Relaxed structures from a DFT study of an O vacancy near the interface of monoclinic HfO2(001) on amorphous SiO2

They can include metastable forms and reference structures, such as a clean host or a free molecule. Learned potentials proposed many of the starting structures, and made any amorphous part.

A reaction's end (HHf50O177Si39, net moment 1 μB), relaxed in r2SCAN:
267
Lattice="11.4649 0 0 0.1224 11.5557 0 0 0 26.6217" pbc="T T T"
O 10.494 1.825 0.108
O 0.511 4.075 0.061
O 2.883 8.637 0.092
O 7.935 8.816 0.096
O 3.447 11.319 0.078
O 1.17 6.729 0.212
O 6.178 4.16 0.301
O 2.783 2.296 0.503
O 9.634 5.317 0.504
O 0.592 9.311 0.51
O 7.459 0.246 0.622
Hf 5.686 11.399 0.677
O 5.458 7.01 0.758
Hf 3.547 6.781 0.967
Hf 9.997 9.017 0.972
Hf 0.784 2.237 1.221
Hf 7.777 4.493 1.248
Hf 9.129 0.784 1.403
Hf 4.741 3.193 1.377
Hf 2.414 10.101 1.544
Hf 0.133 5.585 1.583
Hf 6.828 7.986 1.674
O 1.196 0.315 1.767
O 8.323 2.688 1.811
O 3.626 4.896 1.752
O 5.865 9.729 1.885
O 10.636 7.358 2
O 5.485 1.452 2.358
O 10.141 10.692 2.399
O 0.922 3.778 2.543
O 7.757 6.171 2.466
O 3.3 8.362 2.569
O 10.824 1.753 2.739
O 8.62 8.676 2.719
O 6.307 4.026 2.824
O 1.691 6.278 2.814
O 3.87 10.975 2.767
O 3.557 2.86 3.222
O 10.327 5.12 3.224
O 8.152 0.564 3.285
O 1.258 9.743 3.27
O 5.898 7.588 3.496
Hf 0.228 0.012 3.651
Hf 7.16 2.304 3.688
Hf 2.637 4.625 3.694
Hf 9.505 6.982 3.711
Hf 4.852 9.362 3.744
Hf 3.99 1.063 4.02
Hf 1.787 7.941 4.128
Hf 8.683 10.31 4.097
Hf 10.874 3.362 4.154
Hf 6.332 5.697 4.174
O 1.952 0.801 4.399
O 8.869 3.048 4.509
O 4.335 5.403 4.475
O 6.67 10.039 4.457
O 11.241 7.564 4.564
O 5.882 1.328 5.032
O 10.566 10.563 5.047
O 1.325 3.651 5.095
O 8.238 5.943 5.118
O 3.665 8.262 5.157
O 11.165 1.483 5.329
O 4.39 10.74 5.342
O 6.619 3.799 5.387
O 2.08 6.095 5.415
O 8.966 8.402 5.373
O 3.613 2.065 5.894
O 1.381 8.988 5.916
O 8.298 11.319 5.923
O 10.517 4.403 5.958
O 5.975 6.611 6.053
Hf 1.609 1.757 6.276
Hf 8.497 4.076 6.35
Hf 10.87 8.639 6.342
Hf 6.299 10.978 6.293
Hf 3.944 6.38 6.378
Hf 9.923 0.434 6.707
Hf 5.334 2.765 6.71
Hf 3.127 9.67 6.739
Hf 0.791 5.086 6.785
Hf 7.719 7.364 6.791
O 2.158 11.463 7.03
O 8.999 2.259 7.135
O 4.39 4.555 7.135
O 6.746 9.147 7.107
O 11.342 6.882 7.241
O 10.905 10.296 7.648
O 6.237 1.069 7.655
O 1.671 3.377 7.7
O 8.598 5.675 7.773
O 4.029 7.98 7.766
O 0.122 1.314 7.928
O 4.807 10.541 7.927
O 7.04 3.648 7.995
O 2.469 5.944 8.043
O 9.374 8.216 8.036
O 8.846 0.099 8.517
O 4.297 2.451 8.525
O 2.025 9.318 8.501
O 11.175 4.737 8.627
O 6.684 7.056 8.682
Hf 7.94 1.896 8.906
Hf 5.692 8.833 8.946
Hf 1.114 11.136 8.866
Hf 3.354 4.237 8.969
Hf 10.261 6.548 9.08
Hf 4.744 0.623 9.279
Hf 0.185 2.916 9.356
Hf 7.126 5.231 9.434
Hf 9.407 9.852 9.363
Hf 2.515 7.586 9.461
O 2.746 0.267 9.648
O 7.425 9.535 9.751
O 9.664 2.449 9.884
O 5.121 4.913 9.867
O 0.552 7.142 9.939
O 11.289 10.145 10.218
O 6.629 0.863 10.254
O 2.049 3.203 10.281
O 8.993 5.407 10.404
O 4.45 7.763 10.392
O 0.489 1.018 10.488
O 7.363 3.325 10.533
O 5.175 10.259 10.512
O 2.858 5.631 10.635
O 9.72 7.956 10.739
O 4.364 1.683 11.044
O 2.132 8.907 11.103
O 9.001 11.004 11.128
O 11.287 3.882 11.258
Hf 2.356 1.258 11.484
O 6.74 6.164 11.519
Hf 9.251 3.672 11.588
Hf 4.733 5.952 11.638
Hf 7.1 10.487 11.613
Hf 0.128 8.328 11.719
Hf 10.657 0.055 11.812
Hf 6.166 2.231 11.793
Hf 3.878 9.51 11.901
Hf 1.588 4.623 12.021
O 3.139 11.224 12.344
Hf 8.42 7.053 12.421
O 7.62 8.818 12.435
O 5.051 3.889 12.517
O 1.476 6.94 12.552
O 2.581 2.937 12.815
O 11.032 9.939 12.753
O 7.245 0.712 12.879
O 9.689 1.668 12.852
O 0.842 0.76 13.003
O 7.661 3.115 13.04
O 4.032 7.751 13
O 9.417 4.976 13.092
O 5.516 10.517 13.088
O 10.487 7.144 13.209
O 3.302 5.44 13.266
Si 4.024 3.117 13.546
O 4.795 1.609 13.603
Si 2.728 6.933 13.578
Si 8.277 1.748 13.662
O 0.529 4.843 13.651
Si 10.642 5.642 13.942
Si 5.053 0.056 14.232
O 1.706 9.861 14.163
Si 0.942 11.364 14.323
O 7.973 6.84 14.37
O 3.873 3.521 15.059
O 2.29 7.451 15.051
H 9.955 10.676 15.075
O 3.987 10.99 15.099
O 8.201 1.743 15.288
O 6.165 0.284 15.368
O 10.486 5.456 15.541
Si 1.581 8.861 15.455
O 1.608 0.495 15.603
O 11.482 8.692 15.778
Si 8.025 7.332 15.891
O 8.868 8.701 16.045
Si 10.168 9.623 16.063
Si 6.88 1.427 16.237
Si 2.909 11.145 16.276
O 6.545 7.642 16.433
O 5.97 2.771 16.458
Si 4.561 3.605 16.506
O 2.35 9.657 16.65
O 4.676 5.189 16.798
O 8.652 6.317 17.019
Si 10.132 5.681 17.1
O 3.49 2.972 17.53
O 10.379 10.334 17.495
O 3.406 0.323 17.562
O 7.185 0.771 17.683
O 11.292 6.651 17.714
O 4.387 7.76 17.68
Si 5.935 8.285 17.77
O 6.297 9.857 17.782
Si 4.016 6.186 17.906
O 2.416 6.025 17.965
O 10.104 4.415 18.15
Si 3.059 1.681 18.383
Si 7.016 11.032 18.648
O 1.485 1.68 18.726
Si 1.05 6.389 18.748
Si 10.08 10.568 19.056
O 6.496 7.689 19.184
O 4.738 5.713 19.281
O 8.465 10.627 19.273
O 10.719 0.365 19.494
O 1.306 7.705 19.627
O 3.977 1.701 19.695
Si 10.709 4.296 19.68
O 0.614 5.162 19.708
O 5.945 11.332 19.822
Si 0.393 1.429 19.905
O 10.731 9.372 19.941
Si 5.985 6.414 20.036
O 11.055 2.799 20.134
O 7.227 5.41 20.253
Si 0.714 8.903 20.505
O 1.821 10.098 20.458
Si 4.835 0.739 20.66
O 9.691 4.867 20.803
O 1.214 0.959 21.24
O 5.853 1.673 21.486
Si 8.236 5.012 21.459
O 5.395 6.8 21.502
O 3.834 11.491 21.545
Si 2.228 11.191 21.598
O 5.171 4.154 21.99
O 7.711 3.591 22.095
O 0.548 8.456 22.057
Si 6.225 2.972 22.347
Si 4.998 5.661 22.58
O 8.231 6.2 22.591
O 1.757 10.56 23.037
O 3.516 5.799 23.138
Si 0.761 9.303 23.417
O 5.997 5.795 23.848
O 6.061 2.447 23.881
Si 7.381 6.594 23.936
O 10.797 9.804 23.959
O 7.087 8.153 24.23
O 10.118 0.686 24.328
O 11.19 2.984 24.423
O 1.726 4.591 24.391
O 8.287 10.379 24.487
O 3.536 1.427 24.582
Si 3.217 5.14 24.594
O 1.341 8.367 24.597
O 10.751 5.522 24.748
Si 9.81 10.747 24.8
Si 4.823 2.413 24.898
O 4.174 3.879 24.967
Si 0.324 4.341 25.07
Si 11.078 1.601 25.203
O 8.179 6.022 25.228
Si 7.267 9.389 25.281
O 1.123 1.071 25.652
O 3.433 6.201 25.733
Si 9.697 6.226 25.748
O 5.945 10.19 25.711
Si 2.756 1.091 25.967
O 10.148 7.736 25.992
Si 1.382 8.208 26.197
O 5.235 1.817 26.367
O 9.971 10.757 26.42

A reaction's end (Hf50O177Si39), relaxed in r2SCAN:
266
Lattice="11.4649 0 0 0.1224 11.5557 0 0 0 26.6217" pbc="T T T"
O 10.486 1.857 0.108
O 0.536 4.095 0.052
O 2.871 8.653 0.078
O 7.937 8.862 0.13
O 3.442 11.33 0.091
O 1.162 6.745 0.196
O 6.135 4.175 0.3
O 2.772 2.305 0.512
O 0.582 9.322 0.497
O 7.446 0.274 0.624
O 9.65 5.305 0.551
Hf 5.673 11.422 0.688
O 5.454 7.031 0.764
Hf 3.541 6.795 0.95
Hf 9.994 9.032 0.983
Hf 0.774 2.247 1.224
Hf 7.745 4.51 1.237
Hf 9.118 0.803 1.405
Hf 4.714 3.205 1.38
Hf 2.397 10.107 1.545
Hf 0.133 5.599 1.585
Hf 6.82 8.006 1.688
O 1.182 0.325 1.777
O 8.301 2.706 1.808
O 3.601 4.911 1.75
O 5.852 9.748 1.896
O 10.634 7.373 2.012
O 5.466 1.462 2.359
O 10.126 10.705 2.408
O 0.91 3.788 2.545
O 7.745 6.18 2.466
O 3.285 8.372 2.564
O 10.81 1.762 2.747
O 8.613 8.683 2.74
O 6.29 4.04 2.822
O 1.677 6.292 2.822
O 3.848 10.981 2.78
O 3.541 2.869 3.236
O 10.333 5.134 3.245
O 8.137 0.574 3.291
O 1.238 9.747 3.273
O 5.886 7.599 3.505
Hf 0.208 0.016 3.66
Hf 7.139 2.313 3.687
Hf 2.618 4.635 3.7
Hf 9.496 6.985 3.722
Hf 4.831 9.368 3.75
Hf 3.969 1.068 4.029
Hf 1.767 7.948 4.132
Hf 8.667 10.319 4.108
Hf 10.858 3.368 4.16
Hf 6.318 5.704 4.177
O 1.932 0.802 4.41
O 8.852 3.053 4.51
O 4.319 5.413 4.473
O 6.653 10.045 4.464
O 11.226 7.567 4.582
O 5.863 1.33 5.034
O 1.308 3.649 5.102
O 8.22 5.942 5.123
O 10.549 10.563 5.062
O 3.643 8.262 5.161
O 11.145 1.48 5.349
O 6.597 3.796 5.386
O 2.059 6.092 5.418
O 8.952 8.401 5.398
O 4.369 10.736 5.355
O 3.592 2.048 5.913
O 1.361 8.983 5.931
O 8.28 11.312 5.942
O 10.496 4.397 5.97
O 5.957 6.604 6.064
Hf 1.588 1.745 6.29
Hf 6.279 10.969 6.303
Hf 8.477 4.067 6.352
Hf 3.925 6.372 6.38
Hf 10.852 8.631 6.363
Hf 9.906 0.423 6.728
Hf 5.317 2.759 6.715
Hf 0.772 5.079 6.789
Hf 7.699 7.359 6.803
Hf 3.104 9.662 6.751
O 2.125 11.448 7.043
O 8.974 2.245 7.143
O 4.352 4.539 7.125
O 6.717 9.139 7.115
O 11.325 6.877 7.264
O 6.212 1.056 7.659
O 1.645 3.365 7.708
O 10.882 10.281 7.674
O 8.575 5.664 7.776
O 4.003 7.966 7.774
O 4.777 10.528 7.942
O 0.098 1.296 7.963
O 7.016 3.636 7.992
O 2.438 5.933 8.044
O 9.351 8.2 8.078
O 4.287 2.445 8.547
O 2.003 9.307 8.527
O 8.832 0.086 8.552
O 11.154 4.728 8.632
O 6.668 7.053 8.695
Hf 7.909 1.882 8.911
Hf 1.086 11.117 8.89
Hf 3.322 4.223 8.971
Hf 5.661 8.82 8.958
Hf 10.243 6.533 9.102
Hf 4.703 0.605 9.283
Hf 0.158 2.91 9.368
Hf 7.112 5.22 9.428
Hf 9.379 9.837 9.404
Hf 2.489 7.557 9.473
O 2.699 0.283 9.65
O 5.102 4.92 9.829
O 7.386 9.542 9.754
O 9.635 2.428 9.891
O 0.522 7.117 9.987
O 6.59 0.843 10.254
O 2.018 3.193 10.293
O 11.267 10.151 10.265
O 8.974 5.397 10.401
O 4.423 7.748 10.4
O 7.334 3.309 10.532
O 5.117 10.232 10.538
O 0.468 1.034 10.562
O 2.835 5.608 10.625
O 9.71 7.948 10.809
O 4.311 1.612 11.067
O 2.107 8.825 11.135
O 8.964 10.921 11.197
O 11.239 3.876 11.253
Hf 2.327 1.212 11.531
O 6.732 6.125 11.524
Hf 9.202 3.65 11.595
Hf 4.727 5.92 11.613
Hf 7.037 10.457 11.634
Hf 10.622 0.071 11.813
Hf 6.122 2.2 11.79
Hf 0.146 8.268 11.794
Hf 3.846 9.447 11.943
Hf 1.539 4.591 12.014
O 2.965 11.121 12.314
O 5.017 3.878 12.428
Hf 8.415 7.043 12.417
O 7.476 8.754 12.413
O 1.488 6.828 12.576
O 9.618 1.69 12.792
O 2.53 2.885 12.835
O 11.031 9.925 12.839
O 7.197 0.675 12.876
O 4.018 7.649 13.01
O 7.59 3.092 13.058
O 9.365 4.964 13.093
O 5.403 10.539 13.111
O 0.575 0.506 13.228
O 3.304 5.312 13.244
O 10.523 7.09 13.235
Si 3.986 3.185 13.515
O 4.81 1.674 13.571
Si 8.225 1.719 13.644
Si 2.741 6.799 13.604
O 0.477 4.758 13.658
Si 10.604 5.577 13.97
O 1.63 9.471 14.128
Si 4.964 0.123 14.227
Si 0.544 10.811 14.313
O 8.107 6.92 14.39
O 3.901 3.547 15.042
O 3.74 11.297 14.966
O 2.36 7.173 15.126
O 8.188 1.623 15.261
O 6.06 0.237 15.399
Si 1.706 8.609 15.532
O 9.104 9.08 15.511
O 10.419 5.348 15.566
O 1.307 11.54 15.668
Si 8.309 7.68 15.789
Si 10.539 9.768 15.866
O 0.184 8.535 16.061
Si 6.867 1.359 16.226
Si 2.743 11.059 16.202
O 6.012 2.733 16.404
O 6.851 7.914 16.426
Si 4.616 3.566 16.476
O 2.656 9.457 16.537
O 4.822 5.128 16.799
O 9.084 6.894 17.011
Si 10.286 5.823 17.111
O 10.358 10.469 17.324
O 3.191 0.283 17.486
O 3.535 2.928 17.476
O 0.211 6.485 17.601
O 4.618 7.673 17.634
O 7.194 0.776 17.692
Si 6.104 8.328 17.778
Si 4.249 6.122 17.945
O 6.261 9.925 17.866
O 2.675 5.935 18.161
Si 3.035 1.656 18.32
O 10.02 4.671 18.269
O 1.486 1.812 18.721
Si 7.067 11.058 18.693
Si 1.254 6.306 18.811
Si 10.145 10.584 18.912
O 6.677 7.733 19.192
O 8.541 10.619 19.222
O 5.034 5.666 19.281
O 10.774 0.362 19.42
O 4.013 1.605 19.587
Si 10.721 4.365 19.735
O 1.4 7.66 19.665
O 10.835 9.349 19.719
O 0.691 5.124 19.762
Si 0.384 1.475 19.86
O 6.066 11.361 19.928
O 10.975 2.81 20.059
Si 6.181 6.472 20.074
O 7.432 5.51 20.355
Si 0.758 8.908 20.438
O 1.859 10.111 20.428
Si 4.858 0.753 20.655
O 9.826 4.883 20.987
O 1.208 0.985 21.192
O 5.808 1.76 21.475
O 5.493 6.864 21.503
O 3.836 11.53 21.542
Si 8.35 5.032 21.593
Si 2.228 11.222 21.564
O 5.222 4.232 21.975
O 0.491 8.527 22.002
O 7.744 3.608 22.152
Si 6.234 3.025 22.355
Si 5.037 5.732 22.568
O 8.31 6.186 22.756
O 1.739 10.593 23.003
O 3.541 5.86 23.102
Si 0.738 9.339 23.381
O 6.038 2.484 23.882
O 5.989 5.833 23.876
Si 7.382 6.599 24.036
O 10.783 9.835 23.957
O 10.11 0.717 24.337
O 7.108 8.165 24.289
O 11.243 2.993 24.415
O 1.69 4.721 24.351
O 8.277 10.413 24.505
O 3.515 1.434 24.583
Si 3.208 5.195 24.552
O 1.32 8.397 24.568
O 10.68 5.499 24.767
Si 9.804 10.777 24.808
Si 4.792 2.439 24.889
O 4.115 3.896 24.92
Si 0.324 4.373 25.065
Si 11.084 1.623 25.208
Si 7.269 9.423 25.311
O 8.116 6.021 25.372
O 1.115 1.068 25.673
O 3.45 6.231 25.711
O 5.936 10.21 25.726
Si 9.673 6.217 25.8
Si 2.749 1.098 25.975
O 10.122 7.731 26.012
Si 1.372 8.226 26.172
O 5.206 1.842 26.361
O 9.969 10.781 26.429

A reaction's end (HHf50O177Si39, net moment 1 μB), relaxed in HSE06:
267
Lattice="11.4649 0 0 0.1224 11.5557 0 0 0 26.6217" pbc="T T T"
O 10.495 1.849 0.118
O 0.533 4.092 0.059
O 2.872 8.652 0.084
O 7.943 8.853 0.122
O 3.45 11.333 0.1
O 1.174 6.747 0.212
O 6.15 4.16 0.314
O 2.78 2.306 0.521
O 9.642 5.305 0.544
O 0.587 9.318 0.504
O 7.455 0.277 0.626
Hf 5.689 11.421 0.677
O 5.451 7.035 0.771
Hf 3.541 6.796 0.953
Hf 10 9.027 0.982
Hf 0.783 2.244 1.23
Hf 7.751 4.503 1.253
Hf 9.123 0.803 1.416
Hf 4.72 3.204 1.39
Hf 0.129 5.599 1.591
Hf 2.4 10.107 1.552
Hf 6.82 8.009 1.687
O 1.191 0.325 1.788
O 8.309 2.701 1.823
O 3.612 4.914 1.764
O 5.851 9.75 1.895
O 10.633 7.369 2.02
O 5.466 1.463 2.363
O 10.126 10.704 2.413
O 0.906 3.79 2.549
O 7.742 6.182 2.47
O 3.281 8.372 2.568
O 8.617 8.681 2.737
O 10.822 1.758 2.75
O 6.302 4.035 2.831
O 1.676 6.285 2.827
O 3.846 10.974 2.793
O 3.543 2.866 3.235
O 10.329 5.131 3.24
O 8.142 0.57 3.293
O 1.24 9.746 3.274
O 5.887 7.599 3.5
Hf 0.212 0.011 3.663
Hf 7.144 2.306 3.691
Hf 2.621 4.632 3.699
Hf 9.496 6.981 3.722
Hf 4.832 9.364 3.75
Hf 3.967 1.065 4.034
Hf 1.763 7.944 4.136
Hf 8.667 10.315 4.112
Hf 10.859 3.365 4.164
Hf 6.316 5.705 4.18
O 1.933 0.803 4.417
O 8.855 3.05 4.517
O 4.32 5.411 4.48
O 6.655 10.043 4.468
O 11.224 7.566 4.588
O 5.86 1.331 5.037
O 1.304 3.65 5.105
O 8.216 5.946 5.124
O 10.547 10.565 5.066
O 3.638 8.265 5.162
O 11.151 1.478 5.351
O 6.605 3.794 5.387
O 2.065 6.09 5.417
O 8.958 8.399 5.397
O 4.377 10.731 5.358
O 3.594 2.049 5.91
O 1.361 8.98 5.931
O 8.282 11.312 5.939
O 10.497 4.4 5.964
O 5.958 6.609 6.058
Hf 1.593 1.746 6.29
Hf 8.482 4.068 6.349
Hf 6.283 10.971 6.3
Hf 3.928 6.376 6.376
Hf 10.855 8.634 6.363
Hf 9.907 0.425 6.732
Hf 5.318 2.765 6.715
Hf 0.772 5.082 6.79
Hf 7.698 7.364 6.805
Hf 3.103 9.666 6.753
O 2.121 11.447 7.044
O 8.977 2.245 7.145
O 4.354 4.543 7.126
O 6.719 9.143 7.12
O 11.325 6.878 7.266
O 6.208 1.059 7.659
O 1.642 3.369 7.708
O 10.882 10.283 7.678
O 8.569 5.669 7.773
O 3.998 7.971 7.773
O 4.783 10.527 7.939
O 0.102 1.294 7.965
O 7.024 3.634 7.987
O 2.443 5.932 8.038
O 9.355 8.201 8.079
O 4.292 2.45 8.539
O 2.007 9.312 8.527
O 8.833 0.085 8.55
O 11.154 4.728 8.622
O 6.668 7.056 8.687
Hf 7.91 1.881 8.907
Hf 1.086 11.117 8.889
Hf 3.325 4.224 8.962
Hf 5.662 8.821 8.955
Hf 10.243 6.529 9.097
Hf 4.707 0.606 9.275
Hf 0.153 2.911 9.367
Hf 7.113 5.222 9.423
Hf 9.375 9.838 9.411
Hf 2.484 7.556 9.47
O 2.701 0.302 9.634
O 5.104 4.926 9.823
O 7.383 9.547 9.761
O 9.636 2.429 9.888
O 0.519 7.114 9.989
O 6.587 0.852 10.253
O 2.014 3.204 10.289
O 11.262 10.161 10.268
O 8.972 5.392 10.387
O 4.416 7.758 10.393
O 7.34 3.311 10.524
O 5.115 10.235 10.537
O 0.475 1.037 10.572
O 2.84 5.611 10.617
O 9.714 7.944 10.809
O 4.315 1.623 11.051
O 2.102 8.811 11.132
O 11.237 3.881 11.24
O 8.964 10.918 11.201
Hf 2.347 1.23 11.507
O 6.734 6.136 11.511
Hf 9.203 3.65 11.585
Hf 4.729 5.931 11.598
Hf 7.036 10.461 11.635
Hf 10.626 0.068 11.823
Hf 6.12 2.214 11.786
Hf 0.144 8.26 11.794
Hf 3.834 9.456 11.937
Hf 1.533 4.596 12.005
O 2.931 11.121 12.286
O 5.021 3.895 12.415
Hf 8.406 7.051 12.429
O 7.469 8.761 12.421
O 1.486 6.812 12.575
O 9.604 1.692 12.783
O 2.534 2.897 12.826
O 11.028 9.912 12.844
O 7.186 0.684 12.871
O 7.591 3.096 13.047
O 4.011 7.643 12.991
O 9.354 4.973 13.079
O 5.379 10.56 13.104
O 3.306 5.303 13.234
O 10.517 7.084 13.236
O 0.525 0.487 13.27
Si 3.984 3.222 13.505
O 4.811 1.703 13.551
Si 8.216 1.724 13.637
O 0.463 4.75 13.643
Si 2.744 6.791 13.594
Si 10.595 5.569 13.961
O 1.621 9.444 14.117
Si 4.95 0.155 14.211
Si 0.515 10.764 14.312
O 8.089 6.91 14.395
O 3.711 11.377 14.941
O 3.923 3.566 15.036
O 2.379 7.165 15.115
O 8.17 1.627 15.252
O 6.04 0.251 15.388
Si 1.741 8.605 15.527
O 10.415 5.333 15.554
O 9.143 9.005 15.558
O 1.28 11.476 15.679
Si 8.3 7.634 15.809
Si 10.563 9.723 15.897
H 11.183 2.432 16.059
O 0.245 8.532 16.114
Si 6.856 1.357 16.223
Si 2.742 11.06 16.179
O 6.005 2.729 16.423
O 6.849 7.91 16.439
Si 4.609 3.559 16.483
O 2.734 9.453 16.484
O 4.808 5.114 16.832
O 9.034 6.802 17.021
Si 10.264 5.765 17.108
O 10.361 10.439 17.342
O 3.164 0.271 17.479
O 3.515 2.905 17.454
O 0.169 6.452 17.611
O 4.612 7.659 17.64
O 7.189 0.755 17.676
Si 6.095 8.315 17.788
O 6.254 9.909 17.885
Si 4.224 6.117 17.96
O 2.648 5.944 18.157
Si 3.02 1.642 18.311
O 10.02 4.6 18.253
O 1.479 1.801 18.73
Si 7.064 11.051 18.692
Si 1.222 6.286 18.811
Si 10.138 10.573 18.924
O 6.662 7.714 19.198
O 8.536 10.617 19.223
O 4.99 5.671 19.306
O 10.768 0.351 19.42
O 4.007 1.589 19.57
Si 10.711 4.328 19.729
O 1.354 7.634 19.673
O 0.674 5.095 19.757
O 10.816 9.347 19.752
Si 0.381 1.454 19.867
O 6.072 11.37 19.926
O 10.975 2.785 20.084
Si 6.157 6.462 20.08
O 7.399 5.486 20.346
O 1.854 10.073 20.433
Si 0.738 8.886 20.453
Si 4.848 0.747 20.645
O 9.799 4.862 20.958
O 1.206 0.949 21.188
O 5.779 1.763 21.471
O 5.485 6.863 21.511
O 3.832 11.509 21.521
Si 8.33 5.014 21.574
Si 2.229 11.191 21.558
O 5.218 4.234 21.993
O 0.483 8.508 22.017
O 7.731 3.594 22.142
Si 6.222 3.017 22.355
Si 5.035 5.734 22.579
O 8.3 6.176 22.726
O 1.75 10.567 22.999
O 3.54 5.858 23.114
Si 0.742 9.327 23.387
O 6.033 2.469 23.878
O 5.993 5.852 23.877
Si 7.393 6.606 24.013
O 10.795 9.837 23.962
O 10.126 0.714 24.348
O 7.129 8.171 24.27
O 11.242 2.99 24.427
O 1.7 4.697 24.362
O 8.291 10.412 24.503
O 3.515 1.434 24.592
Si 3.213 5.185 24.559
O 1.321 8.394 24.579
O 10.7 5.5 24.772
Si 9.814 10.775 24.811
Si 4.793 2.434 24.889
O 4.128 3.893 24.92
Si 0.331 4.366 25.072
Si 11.092 1.622 25.22
O 8.136 6.028 25.338
Si 7.284 9.42 25.303
O 1.125 1.082 25.692
O 3.446 6.216 25.721
O 5.954 10.206 25.721
Si 9.681 6.215 25.793
Si 2.762 1.102 25.989
O 10.137 7.721 26.023
Si 1.375 8.222 26.181
O 5.202 1.838 26.362
O 9.973 10.773 26.43
